Relaxed point defects in ScAl3O6 (R3)

Each is one defect in a periodic cell, named by the atoms that it adds and removes. Nearby atoms may have rearranged, and its site needn't be the most stable one. Unless it was free, the lattice is the bulk crystal's, which may come from another functional.

One interstitial Cl atom (Al24ClO48Sc8, charge -1), loosely relaxed in r2SCAN:
81
Lattice="-4.912 -8.5079 0 -9.8241 0 0 -4.912 -2.836 -8.8156" pbc="T T T"
Sc -12.283 -4.268 -8.485
Sc -14.771 -8.468 -8.425
Sc -9.809 -8.524 -8.412
Sc -7.257 -4.169 -8.317
O -11.432 -10.804 -7.953
O -16.109 -5.994 -7.875
O -16.68 -8.681 -7.792
O -11.713 -8.496 -7.777
O -13.777 -6.794 -7.832
O -8.95 -6.807 -7.763
O -11.199 -5.782 -7.753
O -14.188 -4.365 -7.772
O -8.788 -10.143 -7.744
O -13.77 -10.032 -7.737
O -9.207 -4.31 -7.722
O -11.444 -2.612 -7.747
Al -5.033 -2.799 -6.953
Al -7.368 -7.152 -6.907
Al -12.224 -7.041 -6.86
Al -9.856 -2.799 -6.845
Al -14.702 -5.802 -6.614
Al -12.311 -9.856 -6.509
Al -17.244 -9.97 -6.426
Al -9.815 -5.656 -6.442
O -6.413 -3.919 -6.424
O -15.624 -7.335 -5.8
O -8.206 -8.444 -5.653
O -12.93 -5.745 -5.656
O -15.562 -10.019 -5.596
O -10.584 -9.988 -5.633
O -13.079 -8.387 -5.628
O -10.698 -7.128 -5.636
O -8.135 -5.764 -5.632
O -10.622 -4.156 -5.602
O -13.276 -2.936 -5.588
O -8.414 -2.708 -5.597
Al -7.504 -4.127 -4.981
Al -14.733 -8.558 -4.756
Al -9.814 -8.494 -4.748
Cl -5.474 -5.084 -4.687
Al -12.26 -4.259 -4.702
Sc -12.252 -7.094 -4.067
Sc -7.345 -7.05 -4.079
Sc -9.85 -2.83 -4.015
Sc -4.845 -2.753 -3.961
O -11.214 -8.7 -3.373
O -9.246 -7.175 -3.359
O -11.401 -5.396 -3.365
O -8.75 -4.429 -3.413
O -6.774 -2.994 -3.392
O -8.941 -1.147 -3.359
O -6.296 -8.643 -3.341
O -14.11 -7.19 -3.335
O -11.706 -2.88 -3.336
O -4 -1.1 -3.33
O -3.776 -4.327 -3.171
O -6.686 -5.773 -2.772
Al -9.807 -5.66 -2.459
Al -7.336 -1.439 -2.479
Al -2.415 -1.367 -2.387
Al -4.869 -5.691 -2.349
Al -14.684 -8.489 -2.031
Al -9.794 -8.478 -2.017
Al -7.36 -4.282 -2.012
Al -12.251 -4.209 -1.962
O -10.533 -4.287 -1.284
O -8.159 -2.735 -1.266
O -12.972 -8.585 -1.228
O -8.084 -8.505 -1.227
O -10.636 -6.998 -1.222
O -13.139 -5.699 -1.174
O -5.609 -4.265 -1.173
O -3.195 -2.675 -1.157
O -5.779 -1.458 -1.235
O -10.686 -1.424 -1.215
O -5.54 -7.017 -1.124
O -8.393 -5.644 -1.122
Al -7.333 -7.002 -0.45
Al -9.813 -2.834 -0.405
Al -12.268 -7.105 -0.327
Al -4.838 -2.801 -0.307

One interstitial Cl atom (Al24ClO48Sc8, charge +1), loosely relaxed in r2SCAN:
81
Lattice="-4.912 -8.5079 0 -9.8241 0 0 -4.912 -2.836 -8.8156" pbc="T T T"
Sc -14.715 -8.56 -8.51
Sc -9.841 -8.487 -8.5
Sc -12.279 -4.204 -8.494
O -13.684 -10.151 -7.813
O -8.776 -10.08 -7.812
O -16.611 -8.613 -7.788
O -11.719 -8.62 -7.8
O -13.86 -6.886 -7.759
O -11.269 -5.832 -7.789
O -9.312 -4.347 -7.788
O -6.475 -2.574 -7.812
O -11.423 -2.532 -7.794
O -8.95 -6.809 -7.746
O -6.248 -5.913 -7.633
O -14.068 -4.407 -7.608
Sc -7.375 -4.276 -7.314
Al -7.347 -7.16 -6.852
Al -12.275 -7.113 -6.889
Al -9.872 -2.82 -6.9
Al -4.86 -2.806 -6.915
Al -17.19 -9.92 -6.479
Al -12.264 -9.888 -6.495
Al -9.881 -5.683 -6.457
Al -14.697 -5.734 -6.37
O -15.462 -9.994 -5.657
O -10.572 -9.989 -5.689
O -13.082 -8.431 -5.651
O -10.76 -7.138 -5.695
O -8.104 -5.648 -5.668
O -5.816 -4.169 -5.66
O -10.656 -4.146 -5.655
O -13.202 -2.852 -5.652
O -8.231 -2.937 -5.708
O -8.165 -8.402 -5.644
O -15.652 -7.151 -5.562
O -13.003 -5.773 -5.621
Al -14.705 -8.518 -4.754
Al -9.869 -8.493 -4.824
Al -12.313 -4.257 -4.796
Al -7.394 -4.24 -4.579
Sc -12.259 -7.058 -4.064
Sc -4.933 -2.854 -4.099
Sc -9.896 -2.829 -4.068
Sc -7.405 -7.092 -4.007
O -9.088 -9.605 -3.523
O -9.365 -7.101 -3.508
O -3.918 -4.474 -3.459
O -16.093 -8.685 -3.395
O -11.291 -8.673 -3.402
O -14.143 -7.191 -3.372
O -6.537 -5.408 -3.352
O -11.422 -5.329 -3.394
O -11.805 -2.872 -3.418
O -8.954 -1.182 -3.38
O -8.802 -4.372 -3.349
O -6.792 -2.94 -3.349
Al -2.621 -1.236 -2.796
Al -4.924 -5.673 -2.474
Al -9.833 -5.638 -2.48
Al -7.361 -1.422 -2.468
Al -14.642 -8.442 -2.058
Al -9.908 -8.444 -2.102
Al -12.313 -4.294 -2.103
Al -7.369 -4.264 -1.969
O -8.172 -8.343 -1.585
O -3.583 -2.943 -1.401
O -12.956 -8.532 -1.262
O -10.662 -6.953 -1.28
O -5.71 -6.994 -1.262
O -13.196 -5.714 -1.266
O -8.289 -5.703 -1.242
O -10.545 -4.305 -1.235
O -5.693 -4.345 -1.208
O -8.105 -2.762 -1.183
O -5.826 -1.418 -1.249
O -10.239 -1.301 -0.972
Cl -2.05 -1.962 -0.934
Al -7.379 -7.175 -0.427
Al -12.282 -7.057 -0.37
Al -4.995 -2.816 -0.319
Al -9.69 -2.91 -0.234

One interstitial Cl atom (Al24ClO48Sc8, charge +3), loosely relaxed in r2SCAN:
81
Lattice="-4.912 -8.5079 0 -9.8241 0 0 -4.912 -2.836 -8.8156" pbc="T T T"
Sc -14.723 -8.533 -8.501
Sc -9.808 -8.486 -8.501
Sc -12.306 -4.256 -8.502
O -8.789 -10.096 -7.804
O -16.627 -8.612 -7.804
O -11.7 -8.601 -7.762
O -13.874 -6.835 -7.765
O -6.304 -5.867 -7.779
O -11.259 -5.838 -7.764
O -9.298 -4.367 -7.778
O -11.423 -2.567 -7.804
O -6.501 -2.53 -7.778
O -13.742 -10.071 -7.656
O -8.966 -6.867 -7.657
O -14.127 -4.333 -7.655
Sc -7.371 -4.256 -7.348
Al -12.278 -7.092 -6.87
Al -7.313 -7.133 -6.875
Al -9.886 -2.861 -6.872
Al -4.903 -2.772 -6.875
Al -17.192 -9.929 -6.647
Al -12.288 -9.872 -6.416
Al -14.683 -5.695 -6.418
Al -9.869 -5.708 -6.417
O -8.061 -5.673 -5.675
O -5.796 -4.15 -5.675
O -8.245 -2.948 -5.673
O -10.57 -9.998 -5.636
O -13.089 -8.395 -5.626
O -15.648 -7.121 -5.638
O -10.744 -7.143 -5.626
O -13.002 -5.739 -5.627
O -10.618 -4.161 -5.636
O -15.626 -9.995 -5.516
O -8.092 -8.542 -5.516
O -13.114 -2.74 -5.512
Al -14.711 -8.468 -4.759
Al -9.871 -8.512 -4.758
Al -12.252 -4.298 -4.758
Al -7.367 -4.255 -4.598
Sc -12.28 -7.091 -4.05
Al -2.455 -1.42 -4.134
Sc -7.352 -7.001 -4.01
Sc -9.753 -2.897 -4.005
Sc -4.996 -2.871 -4.008
O -11.258 -8.699 -3.384
O -6.343 -8.64 -3.423
O -14.182 -7.171 -3.384
O -9.261 -7.209 -3.405
O -11.397 -5.404 -3.383
O -3.861 -4.421 -3.409
O -11.676 -2.947 -3.418
O -4.081 -1.177 -3.421
O -8.976 -1.138 -3.409
O -6.465 -5.347 -3.347
O -8.761 -4.494 -3.345
O -6.874 -2.929 -3.346
Al -9.822 -5.708 -2.462
Al -4.883 -5.656 -2.464
Al -7.397 -1.405 -2.464
Al -14.717 -8.456 -2.1
Al -9.879 -8.524 -2.1
Al -12.242 -4.296 -2.098
Al -7.368 -4.258 -1.951
O -13.013 -8.563 -1.272
O -10.638 -6.996 -1.271
O -13.184 -5.72 -1.272
O -5.812 -1.471 -1.25
O -8.262 -8.367 -1.17
O -5.732 -6.999 -1.249
O -8.267 -5.724 -1.204
O -10.557 -4.304 -1.249
O -5.651 -4.308 -1.205
O -3.37 -2.983 -1.176
O -8.186 -2.744 -1.207
O -10.469 -1.429 -1.179
Cl -2.453 -1.413 -1.192
Al -12.279 -7.092 -0.442
Al -7.322 -7.041 -0.266
Al -9.802 -2.9 -0.271
Al -4.975 -2.826 -0.271

One interstitial Cl atom (Al24ClO48Sc8, charge +5), loosely relaxed in r2SCAN:
81
Lattice="-4.912 -8.5079 0 -9.8241 0 0 -4.912 -2.836 -8.8156" pbc="T T T"
Sc -14.707 -8.564 -8.486
Sc -9.791 -8.458 -8.486
Sc -12.34 -4.254 -8.486
O -8.794 -10.094 -7.822
O -16.622 -8.605 -7.821
O -6.303 -5.877 -7.757
O -9.308 -4.362 -7.757
O -11.421 -2.571 -7.822
O -6.489 -2.521 -7.757
O -13.702 -10.123 -7.728
O -11.68 -8.588 -7.741
O -13.876 -6.86 -7.743
O -8.942 -6.808 -7.729
O -11.28 -5.824 -7.742
O -14.189 -4.341 -7.725
Sc -7.369 -4.253 -7.366
Al -12.279 -7.091 -6.863
Al -7.311 -7.133 -6.882
Al -9.89 -2.862 -6.88
Al -4.899 -2.768 -6.881
Al -17.191 -9.926 -6.696
Al -12.267 -9.881 -6.4
Al -14.701 -5.706 -6.401
Al -9.869 -5.687 -6.401
O -8.06 -5.676 -5.685
O -5.793 -4.148 -5.683
O -8.248 -2.948 -5.683
O -10.556 -10.005 -5.625
O -13.097 -8.418 -5.621
O -15.662 -7.127 -5.627
O -10.721 -7.138 -5.619
O -13.017 -5.722 -5.621
O -10.619 -4.145 -5.626
O -15.637 -9.98 -5.527
O -8.099 -8.559 -5.524
O -13.1 -2.739 -5.525
Al -14.722 -8.466 -4.765
Al -9.868 -8.521 -4.764
Al -12.247 -4.289 -4.765
Al -7.366 -4.257 -4.602
Al -2.456 -1.419 -4.255
Sc -12.28 -7.091 -4.069
Sc -7.346 -6.958 -4.029
Sc -9.718 -2.926 -4.027
Sc -5.039 -2.887 -4.027
O -11.293 -8.719 -3.394
O -6.39 -8.621 -3.4
O -14.182 -7.133 -3.393
O -11.363 -5.422 -3.394
O -11.636 -2.917 -3.4
O -4.076 -1.227 -3.398
O -9.223 -7.292 -3.34
O -6.429 -5.315 -3.347
O -8.751 -4.54 -3.348
O -3.809 -4.347 -3.343
O -6.92 -2.914 -3.348
O -9.068 -1.131 -3.344
Al -9.789 -5.753 -2.461
Al -4.861 -5.606 -2.462
Al -7.454 -1.411 -2.462
Al -9.97 -8.553 -2.119
Al -14.701 -8.366 -2.118
Al -12.171 -4.36 -2.118
Al -7.367 -4.257 -1.953
Cl -2.453 -1.423 -1.665
O -13.052 -8.564 -1.261
O -10.621 -7.028 -1.261
O -13.165 -5.689 -1.262
O -5.731 -6.983 -1.239
O -8.24 -5.783 -1.207
O -10.545 -4.315 -1.239
O -5.607 -4.25 -1.209
O -8.253 -2.737 -1.209
O -5.826 -1.477 -1.238
O -8.127 -8.763 -1.026
O -3.091 -2.674 -1.037
O -10.873 -1.354 -1.037
Al -12.28 -7.093 -0.446
Al -7.271 -7.019 -0.208
Al -9.81 -2.956 -0.21
Al -5.019 -2.791 -0.209

One interstitial Cl atom (Al24ClO48Sc8, atomic moments summing to 0.9 μB), loosely relaxed in r2SCAN:
81
Lattice="-4.912 -8.5079 0 -9.8241 0 0 -4.912 -2.836 -8.8156" pbc="T T T"
Sc -14.762 -8.515 -8.47
Sc -12.283 -4.265 -8.478
Sc -9.788 -8.505 -8.424
Sc -7.271 -4.23 -8.358
O -11.403 -10.894 -7.92
O -13.737 -6.863 -7.874
O -8.776 -10.13 -7.758
O -16.659 -8.663 -7.791
O -11.678 -8.558 -7.76
O -16.078 -5.974 -7.83
O -11.189 -5.792 -7.756
O -11.429 -2.6 -7.754
O -13.725 -10.052 -7.744
O -8.931 -6.795 -7.749
O -14.188 -4.393 -7.738
O -9.198 -4.312 -7.713
Al -12.175 -7.081 -6.87
Al -7.351 -7.143 -6.885
Al -4.96 -2.797 -6.926
Al -9.848 -2.802 -6.838
Al -14.597 -5.931 -6.637
Al -12.296 -9.874 -6.459
Al -17.225 -9.952 -6.431
Al -9.801 -5.649 -6.428
O -6.499 -3.794 -6.361
O -15.608 -7.309 -5.761
O -8.193 -8.426 -5.652
O -12.915 -5.783 -5.676
O -15.558 -9.998 -5.6
O -10.562 -9.992 -5.616
O -13.068 -8.393 -5.622
O -10.689 -7.13 -5.637
O -8.119 -5.739 -5.596
O -10.632 -4.152 -5.6
O -13.258 -2.916 -5.601
O -8.442 -2.697 -5.561
Cl -5.435 -4.888 -4.946
Al -9.81 -8.484 -4.751
Al -7.59 -4.112 -4.832
Al -14.722 -8.546 -4.746
Al -12.273 -4.275 -4.73
Sc -12.264 -7.107 -4.056
Sc -7.358 -7.089 -4.061
Sc -9.915 -2.784 -4.001
Sc -4.824 -2.715 -3.912
O -11.212 -8.702 -3.368
O -14.149 -7.164 -3.359
O -9.255 -7.157 -3.359
O -11.43 -5.394 -3.364
O -8.802 -4.382 -3.381
O -6.777 -2.99 -3.394
O -8.942 -1.132 -3.354
O -8.897 -9.564 -3.333
O -6.299 -8.665 -3.332
O -11.774 -2.9 -3.338
O -3.85 -4.38 -3.202
O -6.621 -5.631 -2.978
Al -9.819 -5.649 -2.469
Al -7.345 -1.435 -2.473
Al -2.427 -1.37 -2.381
Al -4.894 -5.695 -2.345
Al -14.701 -8.487 -2.028
Al -9.798 -8.474 -2.013
Al -7.35 -4.282 -2
Al -12.279 -4.234 -1.986
O -10.551 -4.3 -1.274
O -8.152 -2.733 -1.257
O -12.99 -8.577 -1.224
O -8.089 -8.531 -1.205
O -10.637 -6.995 -1.223
O -5.621 -7.006 -1.155
O -13.158 -5.713 -1.179
O -8.34 -5.683 -1.17
O -5.626 -4.282 -1.155
O -3.219 -2.697 -1.168
O -5.781 -1.463 -1.24
O -10.694 -1.447 -1.218
Al -7.354 -7.038 -0.381
Al -9.806 -2.848 -0.418
Al -12.272 -7.106 -0.327
Al -4.858 -2.806 -0.3

One interstitial Cl atom (Al24ClO48Sc8, charge +2, atomic moments summing to 0.9 μB), loosely relaxed in r2SCAN:
81
Lattice="-4.912 -8.5079 0 -9.8241 0 0 -4.912 -2.836 -8.8156" pbc="T T T"
Sc -14.735 -8.539 -8.505
Sc -9.826 -8.483 -8.507
Sc -12.301 -4.278 -8.504
O -8.799 -10.091 -7.798
O -16.633 -8.618 -7.798
O -11.713 -8.595 -7.764
O -13.87 -6.832 -7.775
O -11.251 -5.851 -7.768
O -6.293 -5.874 -7.794
O -9.316 -4.375 -7.754
O -11.431 -2.578 -7.795
O -14.149 -4.317 -7.691
O -6.514 -2.491 -7.729
O -13.771 -10.031 -7.588
O -8.97 -6.894 -7.628
Sc -7.373 -4.253 -7.445
Al -12.279 -7.09 -6.869
Al -7.31 -7.126 -6.888
Al -4.909 -2.768 -6.858
Al -9.89 -2.861 -6.841
Al -17.199 -9.933 -6.641
Al -12.291 -9.869 -6.398
Al -14.688 -5.683 -6.443
Al -9.867 -5.705 -6.426
O -15.639 -7.118 -5.656
O -8.049 -5.67 -5.687
O -5.791 -4.145 -5.688
O -8.252 -2.947 -5.664
O -10.57 -9.988 -5.613
O -13.077 -8.37 -5.626
O -10.739 -7.135 -5.611
O -13.005 -5.723 -5.642
O -10.619 -4.163 -5.617
O -15.632 -10.005 -5.514
O -8.091 -8.548 -5.506
O -13.133 -2.745 -5.519
Al -14.703 -8.464 -4.773
Al -9.868 -8.507 -4.737
Al -12.253 -4.295 -4.743
Al -7.368 -4.244 -4.625
Al -2.457 -1.407 -4.109
Sc -12.278 -7.084 -4.042
Sc -7.352 -6.993 -4.033
Sc -4.978 -2.87 -3.985
Sc -9.768 -2.877 -3.944
O -6.311 -8.622 -3.473
O -8.916 -1.122 -3.462
O -11.249 -8.685 -3.371
O -14.174 -7.176 -3.38
O -9.248 -7.204 -3.39
O -11.405 -5.398 -3.377
O -6.464 -5.355 -3.359
O -8.762 -4.491 -3.351
O -3.873 -4.443 -3.418
O -11.706 -2.952 -3.434
O -6.86 -2.934 -3.359
O -4.079 -1.165 -3.407
Al -9.831 -5.706 -2.456
Al -4.885 -5.671 -2.463
Al -7.378 -1.414 -2.464
Al -14.7 -8.501 -2.109
Al -9.882 -8.524 -2.065
Al -12.261 -4.258 -2.062
Al -7.36 -4.276 -1.965
O -10.351 -1.627 -1.396
O -13.011 -8.576 -1.27
O -10.675 -6.984 -1.275
O -5.753 -7.043 -1.251
O -13.205 -5.744 -1.269
O -10.553 -4.339 -1.251
O -5.832 -1.481 -1.257
O -8.273 -5.716 -1.202
O -5.66 -4.336 -1.212
O -3.396 -3.05 -1.154
O -8.137 -2.778 -1.207
Cl -2.253 -1.105 -1.179
O -8.455 -8.352 -0.993
Al -12.296 -7.102 -0.438
Al -7.359 -7.051 -0.268
Al -9.79 -2.928 -0.309
Al -4.943 -2.812 -0.309

One interstitial Cl atom (Al24ClO48Sc8, charge +4, atomic moments summing to 0.9 μB), loosely relaxed in r2SCAN:
81
Lattice="-4.912 -8.5079 0 -9.8241 0 0 -4.912 -2.836 -8.8156" pbc="T T T"
Sc -14.717 -8.548 -8.489
Sc -9.8 -8.475 -8.49
Sc -12.322 -4.253 -8.491
O -8.795 -10.097 -7.817
O -16.624 -8.604 -7.816
O -11.693 -8.599 -7.751
O -13.88 -6.845 -7.752
O -6.317 -5.86 -7.785
O -9.285 -4.36 -7.783
O -11.418 -2.571 -7.816
O -6.497 -2.543 -7.783
O -13.722 -10.091 -7.678
O -8.962 -6.843 -7.678
O -11.266 -5.828 -7.75
O -14.147 -4.34 -7.67
Sc -7.367 -4.254 -7.314
Al -12.279 -7.091 -6.863
Al -7.313 -7.132 -6.884
Al -9.888 -2.862 -6.881
Al -4.899 -2.77 -6.881
Al -17.191 -9.926 -6.676
Al -12.284 -9.872 -6.406
Al -14.684 -5.697 -6.406
Al -9.871 -5.706 -6.405
O -8.063 -5.671 -5.67
O -5.797 -4.153 -5.667
O -8.243 -2.948 -5.668
O -10.566 -10.003 -5.642
O -13.096 -8.403 -5.621
O -15.654 -7.119 -5.643
O -10.734 -7.146 -5.619
O -13.004 -5.73 -5.619
O -10.616 -4.155 -5.641
O -15.636 -9.99 -5.527
O -8.091 -8.553 -5.526
O -13.107 -2.734 -5.525
Al -14.723 -8.467 -4.762
Al -9.865 -8.522 -4.761
Al -12.248 -4.287 -4.762
Al -7.368 -4.257 -4.577
Al -2.454 -1.42 -4.178
Sc -12.28 -7.092 -4.054
Sc -7.351 -6.987 -4.025
Sc -9.74 -2.906 -4.021
Sc -5.009 -2.876 -4.022
O -11.273 -8.71 -3.39
O -6.358 -8.631 -3.426
O -14.183 -7.153 -3.388
O -9.243 -7.241 -3.374
O -11.381 -5.412 -3.388
O -3.843 -4.389 -3.376
O -11.66 -2.94 -3.423
O -4.081 -1.194 -3.425
O -9.012 -1.138 -3.379
O -6.456 -5.341 -3.337
O -8.762 -4.504 -3.337
O -6.883 -2.924 -3.338
Al -9.809 -5.726 -2.458
Al -4.876 -5.636 -2.459
Al -7.419 -1.409 -2.459
Al -9.923 -8.534 -2.114
Al -14.705 -8.415 -2.112
Al -12.211 -4.33 -2.112
Al -7.368 -4.258 -1.945
Cl -2.457 -1.418 -1.398
O -13.028 -8.563 -1.265
O -10.629 -7.01 -1.264
O -13.177 -5.704 -1.263
O -5.733 -6.995 -1.244
O -8.257 -5.755 -1.2
O -10.557 -4.307 -1.242
O -5.628 -4.281 -1.201
O -3.302 -2.885 -1.151
O -8.216 -2.74 -1.2
O -5.816 -1.471 -1.244
O -10.565 -1.41 -1.15
O -8.225 -8.486 -1.138
Al -12.279 -7.092 -0.44
Al -7.301 -7.037 -0.236
Al -9.807 -2.923 -0.238
Al -4.996 -2.81 -0.235
